Relaxed structures from a DFT study of C at the asymmetric 52.2° grain boundary (3 -4 0)/(2 -11 10) (Σ75) in CsCl-type NiAl

They can include metastable forms and reference structures, such as a clean host or a free molecule. Learned potentials proposed many of the starting structures, and made any amorphous part.

A form of the boundary (Al153C12Ni153), relaxed in r2SCAN:
318
Lattice="8.5913 0 0 -2.8638 14.3188 -0.0144 0.6395 -5.3193 30.3275" pbc="T T T"
Al 0 0 0
Al 2.863 0.002 0.005
Al 2.865 14.286 -0.011
Ni -1.429 12.311 0.188
Ni 1.431 12.303 0.181
Ni 4.303 12.301 0.185
Al -0.002 10.292 0.463
Al 2.876 10.291 0.486
Al 5.73 10.295 0.468
Ni -1.433 8.275 0.823
Ni 1.424 8.275 0.841
Ni 4.308 8.294 0.837
Al -0.008 6.292 1.169
Al 2.865 6.305 1.171
Al 5.725 6.296 1.193
Ni 4.255 4.315 1.507
Ni 7.176 4.292 1.524
Ni 1.436 4.302 1.56
Al -0.007 2.294 1.81
Al 2.873 2.303 1.814
Al 5.718 2.297 1.809
Ni 4.301 0.286 2.034
Ni 7.164 0.28 2.033
Ni 1.43 0.311 2.05
Al -0.015 12.596 2.205
Al 2.864 12.577 2.175
Al 5.759 12.588 2.203
Ni -1.426 10.546 2.443
Ni 1.393 10.571 2.441
Ni 4.345 10.556 2.457
Al -0.019 8.578 2.836
Al 2.859 8.582 2.83
Al 5.759 8.555 2.859
Ni 1.408 6.621 3.147
Ni 7.197 6.549 3.217
Ni 4.266 6.577 3.223
Al 5.689 4.574 3.431
Al 0.035 4.567 3.553
Al 2.818 4.589 3.584
Ni 1.431 2.558 3.834
Ni 7.147 2.593 3.841
Ni 4.3 2.587 3.899
Al 2.892 0.597 4.037
Al 5.757 0.589 4.041
Al -0.043 0.582 4.063
Ni 4.308 12.836 4.136
Ni 1.436 12.907 4.168
Ni -1.414 12.969 4.263
Al 2.846 10.835 4.351
Al -0.017 10.904 4.441
Al 5.813 10.856 4.453
Ni 1.357 8.873 4.846
Ni 4.324 8.858 4.823
Ni -1.344 8.873 4.934
Al 0.034 6.775 5.222
Al 2.794 6.898 5.162
Al 5.761 6.948 5.213
Ni 7 4.84 5.355
Ni 4.387 4.947 5.437
Al -0.073 2.878 5.861
Al 2.963 2.901 5.904
Ni 4.38 0.847 6.035
Ni 1.416 0.895 6.011
Al 5.716 2.837 5.995
Al 2.896 13.11 6.102
Al 2.934 -1.093 6.23
Ni 7.13 0.79 6.179
Ni 4.244 11.104 6.212
Al 5.668 13.102 6.161
Ni 1.49 11.145 6.265
Ni -1.329 11.242 6.451
Al 2.859 9.222 6.795
Ni 2.452 5.148 6.854
Al 5.74 9.151 6.861
Ni 0.062 5.085 7.048
C 7.111 3.778 7.225
Ni 3.959 7.168 7.247
Ni 1.357 7.42 7.186
C 4.086 4.224 7.339
Ni -1.076 7.476 7.275
C 1.62 2.186 7.445
Al 5.78 5.291 7.417
Al 0.098 9.577 7.414
C 1.433 3.558 7.547
C 5.719 7.296 7.968
Ni 5.501 11.07 8.223
Al 3.05 11.512 8.218
Ni 7.355 -0.803 8.271
Al 5.05 0.045 8.32
Ni 2.683 0.695 8.28
Ni 0.706 12.259 8.311
Al 1.276 -1.417 8.382
Ni 6.595 2.083 8.389
C 1.383 4.609 8.442
Al 0.192 1.138 8.451
Al 4.182 2.693 8.634
Al -0.708 4.019 9.089
Al 3.302 5.312 9.107
Ni 0.735 6.15 9.3
Al 2.333 8.054 9.357
Al 7.015 6.68 9.485
Ni 4.641 7.323 9.593
Ni -0.072 8.583 9.668
Al 6.117 9.317 9.69
Ni 3.73 9.998 9.937
Al 1.264 10.615 9.965
Ni -1.1 11.271 10.067
Ni 5.487 -1.581 10.217
Al 5.046 12.08 10.239
Al 3.128 -0.889 10.316
Ni 0.726 -0.207 10.418
Al 6.918 0.414 10.421
Ni 4.553 1.146 10.445
Al 2.179 1.748 10.577
Ni -0.211 2.36 10.746
Al 6.019 3.056 10.81
Ni 3.654 3.698 10.949
Al 1.305 4.362 10.974
Ni -1.088 5.023 11.19
Al 5.114 5.671 11.27
Ni 2.754 6.371 11.266
Al 0.363 7.052 11.498
Ni 6.519 7.723 11.559
Al 4.157 8.38 11.691
Ni 1.815 9.031 11.7
Al -0.602 9.694 11.832
Ni 5.59 10.386 11.932
Al 3.168 11.091 12.042
Ni 0.768 11.767 12.104
Al 1.252 -1.895 12.204
Ni 7.43 -1.19 12.328
Al 5.049 -0.532 12.381
Ni 2.653 0.127 12.481
Al 0.292 0.78 12.598
Ni 6.52 1.454 12.651
Al 4.128 2.092 12.755
Ni 1.756 2.768 12.823
Al -0.634 3.42 12.969
Ni 5.57 4.082 13.041
Al 3.19 4.771 13.147
Ni 0.81 5.406 13.214
Al 7.02 6.096 13.366
Ni 4.646 6.757 13.471
Al 2.249 7.422 13.537
Ni -0.138 8.108 13.645
Al 6.06 8.773 13.746
Ni 3.664 9.45 13.835
Al 1.283 10.11 13.909
Ni -1.12 10.784 14.001
Al 5.082 11.463 14.114
Ni 5.556 -2.184 14.216
Al 3.173 -1.52 14.296
Ni 0.781 -0.86 14.409
Al 6.983 -0.175 14.501
Ni 4.604 0.489 14.578
Al 2.221 1.154 14.675
Ni -0.155 1.829 14.781
Al 6.036 2.488 14.878
Ni 3.658 3.152 14.969
Al 1.276 3.826 15.054
Ni 7.479 4.484 15.161
Al 5.091 5.143 15.268
Ni 2.709 5.817 15.354
Al 0.331 6.481 15.445
Ni 6.522 7.14 15.541
Al 4.146 7.815 15.647
Ni 1.763 8.48 15.744
Al -0.616 9.144 15.821
Ni 5.586 9.829 15.914
Al 3.194 10.489 16.026
Ni 0.811 11.153 16.106
Al 1.285 -2.494 16.209
Ni 7.487 -1.815 16.321
Al 5.084 -1.141 16.413
Ni 2.703 -0.481 16.487
Al 0.307 0.196 16.576
Ni 6.505 0.861 16.677
Al 4.118 1.547 16.785
Ni 1.721 2.212 16.851
Al -0.653 2.873 16.956
Ni 5.557 3.563 17.108
Al 3.177 4.198 17.175
Ni 0.797 4.887 17.281
Al 7.001 5.549 17.354
Ni 4.611 6.201 17.499
Al 2.239 6.877 17.567
Ni -0.153 7.515 17.672
Al 6.075 8.189 17.724
Ni 3.714 8.842 17.841
Al 1.317 9.501 17.941
Ni -1.063 10.159 17.994
Al 5.115 10.864 18.119
Ni 5.599 -2.798 18.218
Al 3.198 -2.122 18.28
Ni 0.777 -1.417 18.39
Al 6.969 -0.725 18.491
Ni 4.552 -0.062 18.623
Al 2.21 0.589 18.631
Ni -0.152 1.246 18.764
Al 6.004 1.917 18.824
Ni 3.613 2.598 19.056
Al 1.253 3.298 19.052
Ni 7.455 3.946 19.132
Al 5.062 4.607 19.348
Ni 2.713 5.271 19.374
Al 0.348 5.913 19.512
Ni 6.578 6.609 19.576
Al 4.188 7.221 19.745
Ni 1.814 7.823 19.877
Al -0.551 8.555 19.901
Ni 5.641 9.176 19.905
Al 3.239 9.858 20.006
Al 1.321 -3.111 20.083
Ni 0.88 10.55 20.105
Ni 7.467 -2.303 20.255
Al 5.103 -1.646 20.357
Ni 2.637 -1.03 20.385
Al 0.25 -0.348 20.632
Ni 6.439 0.386 20.654
Ni 1.726 1.646 20.729
Al -0.649 2.289 20.837
Al 4.034 0.915 20.965
Ni 5.632 2.819 21.022
Al 3.065 3.657 21.215
Al 7.075 4.95 21.234
Al 2.185 6.276 21.688
C 4.984 4.36 21.88
Ni -0.228 6.886 21.933
Al 6.175 7.831 21.871
Al 5.091 10.386 21.94
Ni 5.661 -3.29 22.012
Ni 3.684 8.274 22.042
Al 1.317 8.924 22.003
Al 3.317 -2.543 22.104
Ni 0.866 -2.101 22.099
Ni -0.988 9.772 22.052
C 0.647 1.673 22.354
C 4.934 5.411 22.775
Al 6.269 -0.608 22.909
Al 0.587 3.678 22.905
C 4.747 6.783 22.877
Ni 7.443 1.493 23.047
C 2.281 4.745 22.983
Ni 5.01 1.549 23.136
Ni 2.408 1.801 23.075
C -0.744 5.191 23.097
Ni 6.305 3.884 23.274
Al 3.508 -0.253 23.527
Al 0.627 -0.182 23.461
Ni 3.915 3.821 23.468
Ni 7.696 -2.273 23.872
Ni 4.877 -2.176 24.057
Ni 2.123 -2.136 24.11
Ni -0.763 8.179 24.143
Al 3.433 10.061 24.092
Al 0.699 -4.133 24.161
Al 3.471 -4.141 24.22
Al 0.651 6.132 24.328
Ni 1.987 8.121 24.287
Ni 4.951 8.074 24.311
Al 3.404 6.068 24.418
Al 6.44 6.091 24.461
Ni 1.98 4.022 24.885
Ni -0.633 4.129 24.967
Al 0.606 2.021 25.109
Al 6.333 2.194 25.1
Al 3.573 2.071 25.16
Ni 7.711 0.096 25.389
Ni 2.043 0.11 25.499
Ni 5.01 0.096 25.476
Al 0.554 -1.887 25.869
Al 6.384 -1.935 25.881
Al 3.521 -1.866 25.972
Ni 7.781 -4 26.06
Ni 2.059 -3.867 26.187
Ni 4.931 -3.938 26.154
Al 0.61 8.38 26.281
Al 3.474 8.372 26.285
Al 6.41 8.387 26.259
Ni 2.067 6.382 26.423
Ni -0.78 6.376 26.481
Ni 4.936 6.411 26.488
Al 3.549 4.38 26.738
Al 6.332 4.402 26.769
Al 0.678 4.394 26.891
Ni -0.83 2.42 27.105
Ni 2.101 2.392 27.1
Ni 4.959 2.348 27.175
Al 0.608 0.414 27.463
Al 3.508 0.387 27.492
Al 6.386 0.391 27.486
Ni 2.022 -1.587 27.865
Ni 4.974 -1.602 27.881
Ni 7.793 -1.577 27.879
Al 0.608 -3.619 28.119
Al 3.503 -3.608 28.147
Al 6.382 -3.627 28.117
Ni -0.797 8.689 28.289
Ni 2.066 8.683 28.289
Ni 4.936 8.658 28.272
Al 0.649 6.672 28.513
Al 3.494 6.666 28.508
Al 6.374 6.675 28.512
Ni -0.809 4.677 28.799
Ni 2.112 4.654 28.815
Ni 4.931 4.667 28.762
Al 0.642 2.673 29.129
Al 3.502 2.664 29.151
Al 6.375 2.677 29.153
Ni 2.059 0.675 29.486
Ni 4.943 0.694 29.481
Ni 7.8 0.693 29.499
Al 3.491 -1.322 29.836
Al 0.637 -1.326 29.854
Al 6.369 -1.323 29.859
Ni 2.064 -3.332 30.137
Ni 4.936 -3.335 30.141
Ni 7.796 -3.342 30.134

A form of the boundary (Al153C12Ni153), relaxed in r2SCAN:
318
Lattice="8.5913 0 -0.0061 -2.8638 14.3188 -0.0109 0.6287 -4.8001 30.3068" pbc="T T T"
Al 0 0 0
Al 2.854 0.011 0.013
Al 2.852 14.281 -0.017
Ni -1.422 12.318 0.199
Ni 1.415 12.313 0.182
Ni 4.312 12.289 0.195
Al -0.007 10.291 0.459
Al 2.859 10.292 0.48
Al 5.75 10.296 0.474
Ni -1.43 8.274 0.83
Ni 1.415 8.273 0.845
Ni 4.314 8.314 0.821
Al -0.018 6.287 1.166
Al 2.882 6.299 1.159
Al 5.718 6.295 1.197
Ni 1.429 4.294 1.529
Ni 4.286 4.301 1.549
Ni 7.157 4.299 1.56
Al -0.032 2.29 1.795
Al 2.876 2.298 1.797
Al 5.74 2.3 1.817
Ni 1.408 0.309 2.046
Ni 4.317 0.285 2.008
Ni 7.171 0.251 2.021
Al -0.019 12.601 2.215
Al 2.864 12.569 2.168
Al 5.762 12.578 2.213
Ni 1.382 10.581 2.434
Ni -1.417 10.549 2.473
Ni 4.34 10.564 2.455
Al -0.01 8.577 2.844
Al 2.864 8.591 2.818
Al 5.747 8.557 2.851
Ni 1.431 6.612 3.099
Ni 7.17 6.53 3.211
Ni 4.268 6.575 3.232
Al 5.695 4.589 3.546
Al 0.039 4.566 3.554
Al 2.81 4.58 3.565
Ni 1.399 2.538 3.745
Ni 4.329 2.603 3.857
Ni 7.178 2.616 3.9
Al 2.859 0.597 4.006
Al 5.782 0.598 4.014
Al -0.035 0.576 4.086
Ni 4.3 12.816 4.14
Ni 1.453 12.927 4.145
Ni -1.425 12.908 4.284
Al 2.82 10.843 4.35
Al 5.817 10.846 4.488
Al -0.005 10.895 4.478
Ni 4.318 8.868 4.836
Ni -1.38 8.832 4.901
Ni 1.386 8.891 4.887
Al 0.089 6.783 5.118
Al 2.798 6.904 5.121
Al 5.703 6.909 5.197
Ni 7.107 4.932 5.491
Ni 4.189 4.901 5.593
Al 2.897 2.733 5.75
Ni 4.42 0.901 5.969
Al 5.742 2.893 5.971
Al -0.073 2.956 5.964
Al 2.88 13.175 6.111
Al 0.099 13.334 6.137
Ni 1.266 0.832 6.156
Ni 7.131 0.853 6.154
Ni 4.188 11.08 6.2
Al 5.622 13.052 6.179
Ni 1.514 11.185 6.325
Ni -1.112 11.366 6.642
Al 2.886 9.209 6.862
Al 5.747 9.25 6.86
Al 2.032 4.951 7.041
Ni -1.182 7.299 7.025
Al 0.089 9.367 7.038
Ni 1.366 7.302 7.111
C 1.548 2.743 7.206
C 7.088 3.843 7.219
Ni 3.966 7.028 7.237
C 4.028 4.829 7.554
Al 5.896 5.442 7.6
C 5.721 7.568 8.032
Ni 2.777 1.216 8.168
Ni 5.625 11.364 8.177
Al 3.154 11.698 8.211
Ni 0.897 12.692 8.242
Al 1.374 -0.937 8.292
Ni 7.453 -0.509 8.3
Al 5.135 0.36 8.267
C -1.296 10.406 8.34
Al 0.286 1.547 8.438
Ni 6.563 2.284 8.429
C 0.077 7.62 8.532
Al 4.225 3.119 8.675
Ni 1.715 3.521 9.005
Al -0.648 4.293 8.963
Ni 0.895 6.029 9.166
Al 3.242 5.582 9.256
Ni 7.052 6.859 9.333
Al 2.196 8.243 9.388
Ni -0.245 9.199 9.546
Ni 4.574 7.598 9.572
Al 5.974 9.523 9.75
Ni 3.673 10.211 9.946
Al 1.304 10.976 9.942
Ni -1.055 11.595 9.909
Ni 5.521 -1.299 10.194
Al 5.041 12.311 10.218
Al 3.161 -0.598 10.29
Ni 0.73 0.006 10.416
Al 6.963 0.682 10.418
Ni 4.618 1.416 10.419
Al 2.224 1.937 10.675
Ni -0.177 2.625 10.717
Al 6.06 3.325 10.801
Ni 3.66 3.94 10.998
Al 1.291 4.617 11.105
Ni -1.067 5.257 11.193
Al 5.169 5.945 11.195
Ni 2.709 6.667 11.326
Al 0.263 7.31 11.301
Ni 6.495 7.982 11.55
Ni 1.705 9.282 11.636
Al 4.108 8.635 11.704
Al -0.671 10.009 11.828
Ni 5.52 10.636 11.957
Al 3.134 11.35 12.031
Ni 0.747 12.045 12.094
Al 1.231 -1.65 12.189
Ni 7.419 -0.935 12.313
Al 5.051 -0.269 12.369
Ni 2.645 0.348 12.496
Al 0.287 1.04 12.588
Ni 6.515 1.709 12.652
Al 4.137 2.327 12.767
Ni 1.773 3.009 12.881
Al -0.628 3.683 12.963
Ni 5.564 4.336 13.025
Al 3.186 5.024 13.158
Ni 0.802 5.726 13.203
Al 7 6.351 13.338
Ni 4.618 6.997 13.433
Al 2.213 7.713 13.516
Ni -0.16 8.355 13.571
Al 6.034 9.018 13.728
Ni 3.63 9.731 13.836
Al 1.247 10.38 13.878
Ni -1.156 11.043 14.002
Al 5.063 11.726 14.109
Ni 5.55 -1.913 14.21
Al 3.157 -1.276 14.289
Ni 0.757 -0.594 14.397
Al 6.973 0.096 14.51
Ni 4.586 0.718 14.597
Al 2.212 1.402 14.69
Ni -0.159 2.098 14.777
Al 6.032 2.736 14.873
Ni 3.651 3.394 14.981
Al 1.26 4.103 15.056
Ni 7.463 4.746 15.145
Al 5.075 5.388 15.247
Ni 2.684 6.097 15.322
Al 0.303 6.756 15.429
Ni 6.494 7.394 15.526
Al 4.123 8.089 15.613
Ni 1.748 8.773 15.706
Al -0.638 9.396 15.793
Ni 5.577 10.086 15.906
Al 3.178 10.767 16.013
Ni 0.785 11.404 16.093
Al 1.272 -2.235 16.194
Ni 7.491 -1.552 16.301
Al 5.088 -0.889 16.425
Ni 2.705 -0.239 16.467
Al 0.301 0.474 16.575
Ni 6.495 1.136 16.732
Al 4.122 1.778 16.786
Ni 1.717 2.494 16.87
Al -0.665 3.141 16.965
Ni 5.533 3.765 17.1
Al 3.149 4.468 17.145
Ni 0.77 5.155 17.278
Al 6.963 5.808 17.34
Ni 4.562 6.483 17.422
Al 2.198 7.164 17.535
Ni -0.181 7.782 17.651
Al 6.048 8.452 17.714
Ni 3.69 9.144 17.807
Al 1.284 9.761 17.934
Ni -1.085 10.426 17.99
Al 5.104 11.142 18.114
Ni 5.588 -2.553 18.209
Al 3.201 -1.859 18.272
Ni 0.815 -1.145 18.345
Al 7.006 -0.517 18.475
Al 2.227 0.856 18.599
Ni 4.63 0.21 18.667
Ni -0.16 1.51 18.753
Al 6.072 2.181 19.002
Ni 3.626 2.824 18.977
Al 1.166 3.546 19.108
Ni 7.402 4.235 19.11
Al 5.044 4.874 19.198
Ni 2.675 5.552 19.304
Al 0.274 6.166 19.502
Ni 6.511 6.866 19.586
Al 4.11 7.554 19.628
Ni 1.717 8.076 19.884
Al -0.629 8.809 19.885
Ni 5.605 9.486 19.887
Al 3.174 10.089 20.013
Al 1.294 -2.819 20.085
Ni 0.813 10.79 20.109
Ni 7.39 -2.104 20.394
Al 5.031 -1.484 20.361
Ni 2.662 -0.719 20.357
Al 0.361 -0.032 20.553
Ni 1.761 1.894 20.731
Ni 6.579 0.292 20.757
Al 4.139 1.249 20.914
Ni -0.718 2.632 20.97
Al 3.092 3.909 21.047
Ni 5.44 3.462 21.137
Al 6.982 5.198 21.34
Ni 4.619 5.971 21.298
Al 2.11 6.373 21.628
C 6.257 1.871 21.771
Ni -0.228 7.208 21.874
Al 6.049 7.944 21.865
C 7.631 -0.914 21.963
Al 1.2 9.131 22.036
Ni -1.119 10 22.003
Al 4.96 10.428 22.011
Ni 5.437 -3.2 22.061
Al 3.181 -2.207 22.092
Ni 0.71 -1.873 22.126
Ni 3.557 8.275 22.135
C 0.614 1.924 22.271
Al 0.439 4.05 22.703
C 2.306 4.662 22.749
Ni 2.369 2.463 23.066
C -0.754 5.649 23.084
C 4.786 6.749 23.096
Ni 4.969 2.189 23.192
Al 6.246 0.124 23.265
Ni 7.516 2.192 23.278
Al 4.303 4.541 23.262
Al 0.588 0.241 23.443
Al 3.449 0.282 23.441
Ni 7.447 -1.875 23.661
Ni 4.821 -1.694 23.978
Al 0.713 -3.561 24.124
Ni 2.147 -1.589 24.103
Ni -0.796 8.639 24.149
Ni 5.068 8.659 24.147
Al 3.455 -3.683 24.192
Al 3.372 10.476 24.155
Al 6.408 6.536 24.339
Al 0.592 6.598 24.332
Ni 1.915 8.59 24.334
Al 3.438 6.759 24.553
Ni 2.145 4.591 24.71
Ni -0.772 4.559 24.812
Al 0.631 2.583 25.106
Al 3.536 2.587 25.182
Al 6.246 2.709 25.185
Ni 4.949 0.6 25.416
Ni 7.714 0.659 25.402
Ni 2.017 0.624 25.467
Al 0.518 -1.355 25.815
Al 6.339 -1.403 25.824
Ni 7.76 -3.417 26.019
Al 3.515 -1.351 25.953
Ni 4.882 -3.435 26.158
Ni 2.035 -3.325 26.163
Al 6.37 8.916 26.217
Al 0.553 8.894 26.289
Al 3.476 8.894 26.297
Ni -0.843 6.875 26.403
Ni 2.006 6.889 26.446
Ni 4.936 6.954 26.558
Al 3.525 4.911 26.738
Al 6.296 4.926 26.749
Al 0.639 4.903 26.756
Ni 2.067 2.917 27.071
Ni -0.835 2.962 27.092
Ni 4.904 2.88 27.203
Al 0.588 0.935 27.452
Al 3.471 0.9 27.485
Al 6.345 0.915 27.459
Ni 1.995 -1.073 27.848
Ni 7.752 -1.058 27.83
Ni 4.953 -1.09 27.868
Al 0.573 -3.087 28.09
Al 3.471 -3.077 28.135
Al 6.353 -3.11 28.088
Ni -0.837 9.24 28.282
Ni 2.018 9.206 28.295
Ni 4.926 9.182 28.257
Al 0.595 7.192 28.486
Al 3.459 7.193 28.506
Al 6.367 7.202 28.508
Ni -0.822 5.192 28.743
Ni 2.049 5.191 28.754
Ni 4.906 5.198 28.774
Al 0.617 3.197 29.106
Al 3.452 3.192 29.144
Al 6.352 3.205 29.137
Ni 2.021 1.177 29.482
Ni 4.919 1.218 29.457
Ni 7.765 1.217 29.472
Al 0.585 -0.804 29.829
Al 3.476 -0.801 29.823
Al 6.342 -0.8 29.844
Ni 2.022 -2.798 30.108
Ni 4.92 -2.822 30.121
Ni 7.757 -2.827 30.104
